Relaxed point defects in RhGeTe (Pbca)

Each is one defect in a periodic cell, named by the atoms that it adds and removes. Nearby atoms may have rearranged, and its site needn't be the most stable one. Unless it was free, the lattice is the bulk crystal's, which may come from another functional.

One interstitial Rh atom (Ge32Rh33Te32, charge +1), relaxed in r2SCAN:
97
Lattice="0 -12.846 0 0 -6.423 11.6115 -12.7806 -6.423 0" pbc="T T T"
Ge -10.627 -17.552 0.823
Ge -11.81 -14.326 0.806
Ge -5.305 -14.299 0.775
Ge -10.585 -11.135 0.817
Ge -4.193 -11.12 0.818
Ge -11.8 -7.918 0.812
Ge -5.404 -7.919 0.814
Ge -4.219 -4.637 0.779
Rh -9.674 -15.344 1.289
Rh -12.768 -12.125 1.291
Rh -6.365 -12.141 1.289
Rh -0.002 -12.136 1.295
Rh -9.624 -8.923 1.28
Rh -3.227 -8.906 1.289
Rh -6.374 -5.674 1.281
Rh -3.187 -2.464 1.294
Te -8.846 -12.874 2.018
Te -2.449 -12.852 2.036
Te -7.144 -9.657 2.024
Te -0.756 -9.653 2.028
Te -8.877 -6.46 2.028
Te -2.47 -6.424 2.009
Te -0.743 -3.234 2.038
Te -7.305 -16.249 2.364
Te -12.052 -19.285 3.789
Te -10.372 -16.062 3.801
Te -3.943 -16.045 3.785
Te -12.055 -12.851 3.787
Te -5.653 -12.854 3.787
Te -10.341 -9.641 3.779
Te -3.95 -9.639 3.781
Te -5.657 -6.436 3.774
Rh -9.585 -18.546 4.538
Rh -0.029 -15.329 4.534
Rh -9.579 -12.119 4.521
Rh -3.178 -12.117 4.528
Rh -6.427 -8.905 4.519
Rh -0.04 -8.895 4.529
Rh -3.191 -5.684 4.517
Rh -6.398 -15.292 4.599
Ge -8.606 -14.326 5.018
Ge -2.204 -14.333 5.006
Ge -7.397 -11.127 4.977
Ge -0.999 -11.12 4.99
Ge -8.613 -7.926 4.996
Ge -2.219 -7.902 4.982
Ge -1.006 -4.699 4.991
Ge -7.403 -17.574 5.057
Ge -11.804 -20.995 6.622
Ge -10.591 -17.777 6.615
Ge -4.191 -17.77 6.616
Ge -11.804 -14.563 6.616
Ge -10.595 -11.354 6.609
Ge -4.192 -11.353 6.609
Ge -5.409 -8.128 6.592
Ge -5.387 -14.559 6.667
Rh -9.624 -20.001 7.083
Rh -12.762 -16.785 7.076
Rh -6.37 -16.784 7.102
Rh -9.624 -13.571 7.093
Rh -3.218 -13.566 7.103
Rh -12.773 -10.369 7.083
Rh -6.382 -10.375 7.067
Rh -3.226 -7.145 7.078
Te -7.15 -19.259 7.818
Te -8.849 -16.052 7.832
Te -2.46 -16.05 7.838
Te -7.147 -12.828 7.821
Te -0.75 -12.835 7.822
Te -8.857 -9.632 7.814
Te -2.433 -9.625 7.805
Te -0.754 -6.412 7.825
Te -5.503 -9.501 9.433
Te -12.068 -22.46 9.58
Te -10.374 -19.229 9.559
Te -3.918 -19.24 9.594
Te -5.648 -16.061 9.591
Te -12.046 -16.037 9.582
Te -10.369 -12.86 9.571
Te -3.951 -12.819 9.604
Rh -9.637 -23.251 10.312
Rh -6.399 -19.96 10.29
Rh -9.58 -16.797 10.326
Rh -3.178 -16.778 10.335
Rh -6.421 -13.61 10.323
Rh -0.036 -13.557 10.319
Rh -3.133 -10.331 10.306
Rh -0.028 -7.137 10.327
Ge -8.715 -20.965 10.771
Ge -7.397 -17.781 10.811
Ge -1.007 -17.778 10.81
Ge -8.616 -14.614 10.794
Ge -2.213 -14.561 10.81
Ge -7.623 -11.639 10.765
Ge -0.989 -11.351 10.809
Ge -2.185 -8.135 10.806
Rh -6.906 -22.386 11.544

One interstitial Rh atom (Ge32Rh33Te32, charge +3), loosely relaxed in r2SCAN:
97
Lattice="0 -12.846 0 0 -6.423 11.6115 -12.7806 -6.423 0" pbc="T T T"
Rh -12.111 -16.175 0.048
Ge -5.395 -14.335 0.797
Ge -10.577 -11.078 0.814
Ge -4.218 -11.134 0.805
Ge -11.789 -7.928 0.796
Ge -5.416 -7.921 0.805
Ge -4.204 -4.711 0.801
Ge -10.422 -17.664 0.895
Ge -11.559 -14.03 0.855
Rh -9.583 -15.363 1.316
Rh -0.003 -12.167 1.319
Rh -12.774 -12.079 1.286
Rh -6.377 -12.139 1.284
Rh -9.605 -8.908 1.287
Rh -3.26 -8.935 1.294
Rh -6.383 -5.714 1.298
Rh -3.23 -2.501 1.279
Te -7.119 -16.08 2.036
Te -2.484 -12.887 2.02
Te -8.823 -12.848 2.033
Te -7.135 -9.667 2.032
Te -2.465 -6.446 2.008
Te -0.76 -3.209 2.03
Te -0.891 -9.77 2.124
Te -8.784 -6.517 2.079
Te -12.035 -19.283 3.792
Te -10.309 -16.071 3.807
Te -3.948 -16.07 3.775
Te -12.046 -12.859 3.792
Te -5.649 -12.866 3.784
Te -10.332 -9.649 3.782
Te -3.954 -9.644 3.8
Te -5.651 -6.442 3.796
Rh -9.557 -18.545 4.53
Rh -6.412 -15.33 4.531
Rh -0.033 -15.335 4.522
Rh -9.565 -12.128 4.512
Rh -3.177 -12.126 4.529
Rh -6.419 -8.915 4.541
Rh -0.025 -8.898 4.52
Rh -3.19 -5.702 4.512
Ge -1.028 -4.708 4.95
Ge -7.378 -17.55 5.001
Ge -8.579 -14.337 5.006
Ge -2.218 -14.349 4.999
Ge -7.379 -11.138 4.99
Ge -0.998 -11.14 5.01
Ge -8.594 -7.929 5.01
Ge -2.21 -7.915 5.006
Ge -11.786 -20.926 6.535
Ge -10.573 -17.758 6.616
Ge -4.209 -17.787 6.604
Ge -11.794 -14.568 6.62
Ge -5.397 -14.578 6.621
Ge -10.592 -11.384 6.582
Ge -4.196 -11.368 6.617
Ge -5.405 -8.153 6.625
Rh -0.006 -3.973 7.03
Rh -9.603 -19.983 7.079
Rh -12.767 -16.782 7.084
Rh -6.377 -16.788 7.086
Rh -9.607 -13.582 7.085
Rh -3.217 -13.581 7.097
Rh -6.375 -10.375 7.087
Rh -3.226 -7.153 7.087
Te -7.129 -19.256 7.826
Te -2.47 -16.063 7.826
Te -8.843 -16.05 7.838
Te -7.134 -12.842 7.826
Te -0.754 -12.82 7.839
Te -8.849 -9.64 7.806
Te -2.471 -9.631 7.83
Te -0.754 -6.417 7.83
Te -11.918 -22.285 9.233
Te -3.962 -19.259 9.578
Te -10.296 -19.222 9.588
Te -12.047 -16.034 9.585
Te -5.662 -16.035 9.576
Te -10.347 -12.827 9.578
Te -3.943 -12.838 9.599
Te -5.665 -9.614 9.586
Rh -9.595 -23.177 10.338
Rh -6.412 -19.984 10.321
Rh -9.565 -16.768 10.331
Rh -3.21 -16.796 10.319
Rh -6.423 -13.563 10.323
Rh -0.002 -13.618 10.316
Rh -3.192 -10.366 10.322
Rh -0.043 -7.134 10.324
Ge -8.567 -20.975 10.808
Ge -7.384 -17.769 10.803
Ge -8.597 -14.562 10.798
Ge -2.209 -14.607 10.811
Ge -7.393 -11.363 10.801
Ge -1.013 -11.354 10.795
Ge -2.218 -8.155 10.793
Ge -1.107 -17.823 10.879

One interstitial Rh atom (Ge32Rh33Te32, charge -1), loosely relaxed in r2SCAN:
97
Lattice="0 -12.846 0 0 -6.423 11.6115 -12.7806 -6.423 0" pbc="T T T"
Ge -10.517 -17.636 0.673
Ge -5.377 -14.331 0.786
Ge -11.641 -14.232 0.785
Ge -10.571 -11.116 0.816
Ge -4.221 -11.137 0.783
Ge -11.784 -7.958 0.765
Ge -5.473 -7.899 0.793
Ge -4.18 -4.71 0.8
Rh -12.773 -18.68 1.223
Rh -9.386 -15.199 1.223
Rh -12.756 -12.117 1.291
Rh -6.369 -12.123 1.27
Rh -9.61 -8.91 1.269
Rh -3.347 -8.88 1.252
Rh -6.37 -5.689 1.276
Rh -3.219 -2.503 1.261
Rh -11.751 -16.203 2.014
Te -7.084 -16.059 2.032
Te -2.476 -12.909 2.018
Te -8.81 -12.825 2.033
Te -7.164 -9.656 2.037
Te -2.449 -6.458 2.011
Te -8.826 -6.439 2.025
Te -0.747 -3.236 2.024
Te -1.301 -9.961 2.285
Te -12.036 -19.266 3.764
Te -3.922 -16.054 3.769
Te -12.036 -12.846 3.796
Te -5.642 -12.85 3.766
Te -10.341 -9.628 3.772
Te -4.055 -9.638 3.816
Te -5.641 -6.424 3.775
Te -10.216 -16.018 3.929
Rh -9.546 -18.527 4.535
Rh -6.375 -15.305 4.538
Rh -0.019 -15.311 4.526
Rh -9.554 -12.097 4.526
Rh -3.191 -12.125 4.549
Rh -6.445 -8.881 4.542
Rh -3.167 -5.683 4.517
Rh -0.024 -8.876 4.591
Ge -7.35 -17.541 4.99
Ge -2.192 -14.326 5.003
Ge -8.496 -14.247 5.028
Ge -7.378 -11.108 4.984
Ge -0.999 -11.126 5.022
Ge -8.613 -7.901 4.99
Ge -2.222 -7.912 4.984
Ge -0.976 -4.694 4.978
Ge -11.789 -20.983 6.617
Ge -10.576 -17.779 6.629
Ge -4.174 -17.773 6.609
Ge -11.778 -14.561 6.637
Ge -5.381 -14.565 6.632
Ge -4.176 -11.356 6.634
Ge -10.572 -11.342 6.608
Ge -5.405 -8.13 6.619
Rh -9.606 -19.992 7.082
Rh -12.748 -16.793 7.103
Rh -6.352 -16.784 7.08
Rh -9.591 -13.56 7.09
Rh -3.207 -13.579 7.102
Rh -12.752 -10.356 7.079
Rh -6.358 -10.358 7.072
Rh -3.217 -7.147 7.08
Te -7.128 -19.249 7.819
Te -2.438 -16.054 7.834
Te -8.829 -16.048 7.827
Te -7.118 -12.826 7.819
Te -0.734 -12.842 7.843
Te -8.827 -9.621 7.793
Te -2.44 -9.624 7.83
Te -0.741 -6.407 7.807
Te -12.017 -22.464 9.58
Te -10.314 -19.252 9.584
Te -3.914 -19.248 9.591
Te -12.027 -16.058 9.582
Te -5.637 -16.036 9.58
Te -10.335 -12.844 9.553
Te -3.929 -12.839 9.602
Te -5.624 -9.608 9.57
Rh -9.515 -23.218 10.263
Rh -6.377 -19.973 10.29
Rh -9.55 -16.782 10.325
Rh -3.159 -16.775 10.33
Rh -6.42 -13.554 10.307
Rh -0.007 -13.57 10.335
Rh -3.158 -10.364 10.316
Rh -0.019 -7.171 10.28
Ge -8.535 -20.995 10.745
Ge -7.373 -17.781 10.791
Ge -0.969 -17.786 10.796
Ge -8.599 -14.561 10.788
Ge -2.187 -14.577 10.832
Ge -0.983 -11.361 10.808
Ge -7.364 -11.341 10.791
Ge -2.19 -8.156 10.789

One interstitial Rh atom (Ge32Rh33Te32, charge +2, atomic moments summing to 0.8 μB), loosely relaxed in r2SCAN:
97
Lattice="0 -12.846 0 0 -6.423 11.6115 -12.7806 -6.423 0" pbc="T T T"
Ge -10.618 -17.558 0.815
Ge -11.801 -14.327 0.809
Ge -5.31 -14.303 0.751
Ge -10.588 -11.134 0.815
Ge -4.191 -11.122 0.818
Ge -11.801 -7.922 0.81
Ge -5.397 -7.922 0.816
Ge -4.207 -4.657 0.791
Rh -12.777 -18.558 1.292
Rh -9.623 -15.346 1.267
Rh -12.766 -12.128 1.29
Rh -6.365 -12.142 1.288
Rh -9.624 -8.926 1.281
Rh -3.219 -8.909 1.29
Rh -6.386 -5.673 1.288
Rh -3.196 -2.473 1.293
Te -8.842 -12.869 2.025
Te -2.447 -12.856 2.034
Te -7.14 -9.659 2.025
Te -0.744 -9.656 2.027
Te -8.881 -6.471 2.028
Te -2.465 -6.431 2.011
Te -0.746 -3.235 2.036
Te -7.279 -16.262 2.377
Te -12.05 -19.282 3.787
Te -10.352 -16.061 3.797
Te -3.937 -16.051 3.788
Te -12.053 -12.851 3.787
Te -5.652 -12.855 3.785
Te -10.342 -9.646 3.778
Te -3.941 -9.642 3.782
Te -5.651 -6.444 3.776
Rh -9.579 -18.552 4.537
Rh -0.029 -15.327 4.528
Rh -9.578 -12.118 4.525
Rh -3.178 -12.119 4.528
Rh -6.422 -8.91 4.525
Rh -0.033 -8.896 4.526
Rh -3.186 -5.688 4.517
Rh -6.397 -15.297 4.594
Ge -8.599 -14.321 5.023
Ge -2.2 -14.331 5.008
Ge -7.392 -11.128 4.985
Ge -0.999 -11.12 4.987
Ge -8.612 -7.934 4.997
Ge -2.213 -7.904 4.988
Ge -1.006 -4.695 4.991
Ge -7.397 -17.593 5.07
Ge -11.806 -20.993 6.615
Ge -10.591 -17.771 6.607
Ge -4.188 -17.77 6.615
Ge -11.804 -14.562 6.62
Ge -10.6 -11.357 6.608
Ge -4.195 -11.357 6.608
Ge -5.407 -8.13 6.597
Ge -5.385 -14.561 6.666
Rh -9.627 -20 7.082
Rh -12.766 -16.784 7.073
Rh -6.369 -16.785 7.1
Rh -9.622 -13.571 7.096
Rh -3.219 -13.569 7.103
Rh -12.772 -10.367 7.083
Rh -6.38 -10.373 7.083
Rh -3.226 -7.147 7.08
Te -7.151 -19.259 7.816
Te -8.85 -16.05 7.831
Te -2.458 -16.05 7.838
Te -7.144 -12.83 7.824
Te -0.755 -12.833 7.819
Te -8.866 -9.629 7.811
Te -2.446 -9.628 7.809
Te -0.755 -6.41 7.825
Te -10.396 -19.2 9.54
Te -5.511 -9.5 9.469
Te -12.068 -22.46 9.579
Te -3.919 -19.237 9.592
Te -5.647 -16.06 9.589
Te -12.051 -16.032 9.581
Te -10.365 -12.853 9.575
Te -3.948 -12.822 9.605
Rh -9.622 -23.21 10.302
Rh -6.402 -19.953 10.288
Rh -9.583 -16.793 10.324
Rh -3.178 -16.777 10.334
Rh -6.42 -13.614 10.326
Rh -0.033 -13.558 10.318
Rh -3.142 -10.333 10.314
Rh -0.028 -7.134 10.326
Ge -8.751 -20.907 10.733
Ge -7.399 -17.773 10.813
Ge -1.01 -17.781 10.812
Ge -8.615 -14.617 10.797
Ge -2.211 -14.562 10.81
Ge -7.631 -11.658 10.77
Ge -0.991 -11.351 10.808
Ge -2.186 -8.137 10.808
Rh -7.023 -22.369 11.551

One interstitial Ge atom (Ge33Rh32Te32, charge +2), loosely relaxed in r2SCAN:
97
Lattice="0 -12.846 0 0 -6.423 11.6115 -12.7806 -6.423 0" pbc="T T T"
Ge -10.552 -17.554 0.798
Ge -11.761 -14.317 0.804
Ge -5.384 -14.339 0.805
Ge -10.549 -11.126 0.827
Ge -4.167 -11.14 0.779
Ge -11.767 -7.921 0.836
Ge -5.398 -7.913 0.801
Ge -4.205 -4.683 0.829
Rh -3.221 -8.911 1.25
Rh -12.731 -18.545 1.294
Rh -9.595 -15.326 1.273
Rh -12.734 -12.114 1.282
Rh -6.344 -12.126 1.275
Rh -9.592 -8.909 1.294
Rh -6.363 -5.703 1.293
Rh -3.209 -2.481 1.29
Te -7.123 -16.073 2.023
Te -8.801 -12.863 2.015
Te -2.419 -12.86 2.017
Te -7.131 -9.652 2.016
Te -0.741 -9.647 1.976
Te -8.818 -6.439 2.031
Te -2.423 -6.424 1.966
Te -0.733 -3.219 2.036
Te -10.303 -16.084 3.743
Te -12 -12.806 3.744
Te -3.997 -9.708 3.692
Te -12.006 -19.263 3.784
Te -3.924 -16.024 3.768
Te -5.624 -12.865 3.755
Te -10.313 -9.634 3.784
Te -5.644 -6.42 3.772
Rh -0.067 -8.865 4.44
Rh -9.531 -18.537 4.531
Rh -6.384 -15.326 4.517
Rh 0.001 -15.307 4.528
Rh -9.526 -12.11 4.52
Rh -3.147 -12.106 4.507
Rh -6.402 -8.907 4.518
Rh -3.177 -5.64 4.491
Ge -2.422 -7.875 4.657
Ge -8.522 -14.3 4.948
Ge -7.354 -17.541 4.992
Ge -2.178 -14.327 4.992
Ge -7.357 -11.122 4.978
Ge -0.952 -11.149 4.989
Ge -8.574 -7.916 4.998
Ge -0.962 -4.68 4.975
Ge -11.251 -14.977 6.352
Ge -4.261 -11.439 6.548
Ge -11.756 -20.976 6.612
Ge -10.501 -17.807 6.646
Ge -4.153 -17.751 6.6
Ge -5.38 -14.572 6.617
Ge -10.54 -11.364 6.608
Ge -5.406 -8.154 6.607
Ge -0.943 -8.189 6.597
Rh -9.575 -20.009 7.102
Rh -12.732 -16.806 7.147
Rh -6.324 -16.789 7.078
Rh -9.518 -13.599 7.081
Rh -3.209 -13.57 7.077
Rh -6.355 -10.377 7.076
Rh -12.711 -10.339 7.077
Rh -3.222 -7.16 7.074
Te -7.108 -19.259 7.834
Te -2.424 -16.011 7.827
Te -8.811 -9.644 7.841
Te -8.741 -16.076 7.905
Te -0.739 -12.864 7.856
Te -7.109 -12.836 7.854
Te -2.563 -9.762 7.94
Te -0.789 -6.162 8.061
Te -11.997 -22.441 9.585
Te -3.938 -19.265 9.586
Te -10.314 -19.247 9.601
Te -11.999 -16.028 9.634
Te -5.607 -16.035 9.58
Te -10.309 -12.83 9.58
Te -3.94 -12.83 9.6
Te -5.647 -9.62 9.599
Rh -9.539 -23.206 10.331
Rh -6.392 -19.99 10.321
Rh -3.145 -16.784 10.318
Rh -6.401 -13.562 10.329
Rh -0.002 -13.558 10.327
Rh -9.529 -16.782 10.355
Rh -12.771 -13.566 10.364
Rh -3.158 -10.365 10.375
Ge -8.573 -20.992 10.792
Ge -7.35 -17.777 10.802
Ge -8.573 -14.562 10.818
Ge -2.187 -14.56 10.782
Ge -7.378 -11.361 10.812
Ge -0.963 -11.346 10.814
Ge -2.173 -8.139 10.833
Ge -0.964 -17.737 10.857

One interstitial Ge atom (Ge33Rh32Te32, charge +4), loosely relaxed in r2SCAN:
97
Lattice="0 -12.846 0 0 -6.423 11.6115 -12.7806 -6.423 0" pbc="T T T"
Ge -10.607 -17.539 0.798
Ge -11.802 -14.356 0.795
Ge -5.417 -14.35 0.791
Ge -10.61 -11.202 0.821
Ge -4.205 -11.137 0.786
Ge -5.332 -7.869 0.819
Ge -4.214 -4.708 0.802
Ge -12.039 -7.919 1.142
Rh -9.62 -15.344 1.264
Rh -6.397 -12.132 1.261
Rh -0.026 -12.111 1.281
Rh -9.654 -8.915 1.287
Rh -3.221 -8.932 1.272
Rh -6.385 -5.719 1.269
Rh -0.013 -5.729 1.286
Rh -3.246 -2.502 1.277
Te -7.148 -16.086 2.006
Te -8.85 -12.884 2
Te -2.49 -12.866 2.006
Te -7.117 -9.674 2.025
Te -0.762 -9.653 2.009
Te -2.48 -6.467 2.022
Te -8.858 -6.424 2.016
Te -0.845 -3.326 2.091
Te -12.06 -19.281 3.811
Te -10.35 -16.074 3.754
Te -3.973 -16.076 3.778
Te -12.058 -12.877 3.773
Te -5.67 -12.872 3.759
Te -10.346 -9.654 3.79
Te -3.963 -9.656 3.763
Te -5.667 -6.438 3.774
Rh -9.579 -18.548 4.502
Rh -6.432 -15.339 4.503
Rh -0.048 -15.342 4.524
Rh -9.577 -12.131 4.489
Rh -3.207 -12.133 4.495
Rh -6.435 -8.904 4.513
Rh -0.049 -8.923 4.495
Rh -3.199 -5.708 4.512
Ge -8.607 -14.356 4.948
Ge -7.401 -17.551 4.966
Ge -2.231 -14.351 4.977
Ge -7.394 -11.145 4.977
Ge -1.055 -11.121 4.952
Ge -8.599 -7.906 4.987
Ge -2.227 -7.929 4.974
Ge -1.021 -4.728 4.993
Ge -10.599 -11.323 6.524
Ge -11.804 -21.003 6.613
Ge -10.596 -17.787 6.581
Ge -4.206 -17.794 6.597
Ge -11.802 -14.584 6.563
Ge -5.413 -14.575 6.585
Ge -4.225 -11.381 6.583
Ge -5.412 -8.161 6.602
Rh -9.616 -13.593 7.032
Rh -0.007 -10.393 7.022
Rh -9.622 -20 7.075
Rh -6.387 -16.797 7.06
Rh -3.234 -13.59 7.063
Rh -6.389 -10.374 7.059
Rh -3.233 -7.169 7.074
Rh 0 -3.955 7.064
Te -7.142 -19.268 7.795
Te -8.864 -16.059 7.781
Te -2.463 -16.069 7.802
Te -0.761 -12.856 7.793
Te -7.133 -12.844 7.807
Te -8.848 -9.62 7.801
Te -2.494 -9.649 7.793
Te -0.767 -6.435 7.808
Te -10.405 -12.565 9.322
Te -12.209 -16.185 9.473
Te -5.586 -16.066 9.505
Te -12.067 -22.433 9.568
Te -10.34 -19.276 9.579
Te -3.944 -19.27 9.569
Te -3.924 -12.837 9.55
Te -5.663 -9.627 9.557
Rh -9.563 -23.179 10.316
Rh -6.409 -20.005 10.295
Rh -9.586 -16.765 10.3
Rh -3.171 -16.8 10.304
Rh -6.326 -13.565 10.299
Rh -0.038 -13.566 10.314
Rh -3.202 -10.378 10.316
Rh -0.036 -7.173 10.317
Ge -8.581 -20.992 10.799
Ge -7.342 -17.817 10.752
Ge -1.002 -17.77 10.79
Ge -10.536 -14.568 10.797
Ge -2.206 -14.596 10.785
Ge -7.386 -11.365 10.785
Ge -2.242 -8.165 10.799
Ge -1.115 -11.456 10.852
Ge -8.052 -14.946 11.017

One interstitial Ge atom (Ge33Rh32Te32, charge +3, atomic moments summing to 0.9 μB), loosely relaxed in r2SCAN:
97
Lattice="0 -12.846 0 0 -6.423 11.6115 -12.7806 -6.423 0" pbc="T T T"
Ge -10.557 -17.553 0.795
Ge -11.757 -14.316 0.799
Ge -5.384 -14.343 0.804
Ge -10.557 -11.122 0.821
Ge -4.174 -11.141 0.781
Ge -11.763 -7.922 0.833
Ge -5.392 -7.915 0.802
Ge -4.214 -4.685 0.825
Rh -12.738 -18.549 1.295
Rh -9.595 -15.327 1.274
Rh -12.739 -12.119 1.285
Rh -6.351 -12.132 1.277
Rh -9.591 -8.912 1.293
Rh -3.215 -8.917 1.258
Rh -6.369 -5.708 1.293
Rh -3.209 -2.491 1.295
Te -7.121 -16.077 2.024
Te -8.814 -12.859 2.008
Te -2.431 -12.867 2.01
Te -7.127 -9.656 2.012
Te -0.73 -9.649 1.987
Te -8.828 -6.439 2.025
Te -2.432 -6.427 1.969
Te -0.726 -3.221 2.034
Te -4.001 -9.713 3.695
Te -12.005 -19.276 3.782
Te -10.284 -16.074 3.752
Te -3.924 -16.034 3.773
Te -5.629 -12.867 3.757
Te -12.007 -12.814 3.751
Te -10.309 -9.632 3.784
Te -5.646 -6.421 3.774
Rh -12.777 -21.737 4.529
Rh -9.54 -18.531 4.53
Rh -6.379 -15.328 4.519
Rh -9.533 -12.111 4.519
Rh -3.154 -12.114 4.504
Rh -6.402 -8.904 4.516
Rh -0.046 -8.878 4.47
Rh -3.182 -5.649 4.5
Ge -2.418 -7.884 4.655
Ge -7.355 -17.542 4.991
Ge -8.506 -14.287 4.955
Ge -2.178 -14.332 4.988
Ge -0.964 -11.164 4.97
Ge -7.362 -11.12 4.974
Ge -8.574 -7.911 4.994
Ge -0.972 -4.68 4.976
Ge -11.227 -14.965 6.363
Ge -4.267 -11.44 6.546
Ge -11.748 -20.976 6.609
Ge -10.504 -17.806 6.646
Ge -4.16 -17.753 6.604
Ge -5.372 -14.576 6.617
Ge -10.546 -11.359 6.609
Ge -5.405 -8.154 6.605
Ge -0.926 -8.158 6.605
Rh -9.572 -20.003 7.1
Rh -12.742 -16.785 7.118
Rh -6.331 -16.789 7.082
Rh -9.503 -13.581 7.087
Rh -3.201 -13.566 7.077
Rh -6.361 -10.376 7.072
Rh -12.717 -10.332 7.076
Rh -3.215 -7.161 7.078
Te -7.102 -19.261 7.83
Te -2.434 -16.01 7.825
Te -0.726 -12.855 7.841
Te -8.818 -9.637 7.835
Te -8.746 -16.074 7.899
Te -7.092 -12.834 7.85
Te -2.573 -9.761 7.928
Te -0.793 -6.142 8.071
Te -12.003 -22.437 9.587
Te -3.931 -19.266 9.599
Te -10.308 -19.249 9.604
Te -12.007 -16.03 9.624
Te -5.617 -16.036 9.587
Te -10.3 -12.831 9.588
Te -3.93 -12.832 9.604
Te -5.65 -9.622 9.597
Rh -9.542 -23.202 10.327
Rh -6.388 -19.991 10.318
Rh -9.531 -16.78 10.345
Rh -3.15 -16.779 10.32
Rh -6.394 -13.561 10.328
Rh 0 -13.553 10.323
Rh -12.769 -13.567 10.362
Rh -3.161 -10.364 10.371
Ge -8.567 -20.995 10.794
Ge -7.355 -17.781 10.803
Ge -8.567 -14.562 10.819
Ge -2.182 -14.562 10.788
Ge -7.381 -11.362 10.813
Ge -0.969 -11.346 10.815
Ge -2.169 -8.146 10.84
Ge -0.969 -17.736 10.861

One interstitial Te atom (Ge32Rh32Te33, charge +2), loosely relaxed in r2SCAN:
97
Lattice="0 -12.846 0 0 -6.423 11.6115 -12.7806 -6.423 0" pbc="T T T"
Ge -10.571 -17.712 0.502
Ge -11.82 -14.343 0.743
Ge -5.415 -14.355 0.764
Ge -10.598 -11.162 0.824
Ge -4.196 -11.127 0.778
Ge -11.816 -7.958 0.791
Ge -5.438 -7.911 0.774
Ge -4.215 -4.696 0.775
Rh -9.606 -15.325 1.104
Rh -12.77 -18.582 1.219
Rh -6.37 -12.141 1.246
Rh -3.27 -8.894 1.242
Rh -6.393 -5.695 1.242
Rh -9.627 -8.938 1.267
Rh -0.007 -5.724 1.272
Rh -3.239 -2.496 1.253
Te -8.834 -6.48 1.946
Te -7.172 -16.073 1.992
Te -8.849 -12.915 1.97
Te -2.45 -12.88 1.991
Te -7.152 -9.667 1.985
Te -0.865 -9.67 1.99
Te -2.48 -6.437 1.987
Te -0.772 -3.249 2.016
Te -10.759 -16.626 2.937
Te -3.934 -16.069 3.735
Te -5.587 -12.82 3.695
Te -10.352 -9.619 3.741
Te -3.941 -9.627 3.743
Te -5.651 -6.42 3.726
Te -12.077 -19.366 3.782
Te -12.038 -12.861 3.754
Rh -9.557 -18.546 4.453
Rh -0.053 -15.359 4.514
Rh -6.341 -15.286 4.493
Rh -9.561 -12.058 4.476
Rh -3.169 -12.109 4.497
Rh -6.402 -8.873 4.479
Rh -3.181 -5.701 4.492
Rh -0.011 -8.865 4.596
Ge -7.347 -17.536 4.936
Ge -7.354 -11.061 4.921
Ge -2.217 -14.343 4.972
Ge -8.157 -13.883 5.041
Ge -1.01 -11.115 4.981
Ge -8.59 -7.902 4.953
Ge -2.221 -7.9 4.983
Ge -1.005 -4.722 4.966
Te -10.06 -15.625 5.273
Ge -11.801 -21.008 6.595
Ge -4.197 -17.774 6.575
Ge -5.368 -14.594 6.615
Ge -4.192 -11.353 6.584
Ge -10.614 -11.34 6.567
Ge -5.41 -8.138 6.581
Ge -10.648 -17.886 6.716
Ge -12.016 -14.462 6.827
Rh -9.593 -20.027 7.049
Rh -6.372 -10.362 7.031
Rh -6.366 -16.794 7.058
Rh -3.222 -13.566 7.064
Rh -9.642 -13.523 7.12
Rh -0.03 -10.378 7.12
Rh -3.24 -7.15 7.069
Rh -0.008 -3.939 7.061
Te -7.135 -19.264 7.784
Te -2.473 -16.039 7.809
Te -0.762 -12.851 7.808
Te -7.117 -12.821 7.811
Te -8.843 -9.637 7.751
Te -2.482 -9.626 7.817
Te -0.864 -6.313 7.899
Te -8.779 -16.091 7.985
Te -12.043 -22.45 9.535
Te -5.647 -9.608 9.533
Te -10.346 -19.262 9.585
Te -3.953 -19.247 9.575
Te -12.051 -16.062 9.608
Te -5.644 -16.047 9.564
Te -10.342 -12.881 9.56
Te -3.961 -12.823 9.56
Rh -9.539 -23.21 10.206
Rh -6.408 -19.981 10.266
Rh -3.179 -16.773 10.303
Rh -6.424 -13.571 10.293
Rh -0.048 -13.564 10.29
Rh -3.189 -10.359 10.3
Rh -0.041 -7.162 10.307
Rh -9.57 -16.818 10.371
Ge -8.568 -20.985 10.683
Ge -7.367 -11.341 10.747
Ge -7.386 -17.794 10.788
Ge -1 -17.763 10.781
Ge -8.591 -14.595 10.791
Ge -2.229 -14.557 10.771
Ge -1.029 -11.367 10.795
Ge -2.221 -8.152 10.783
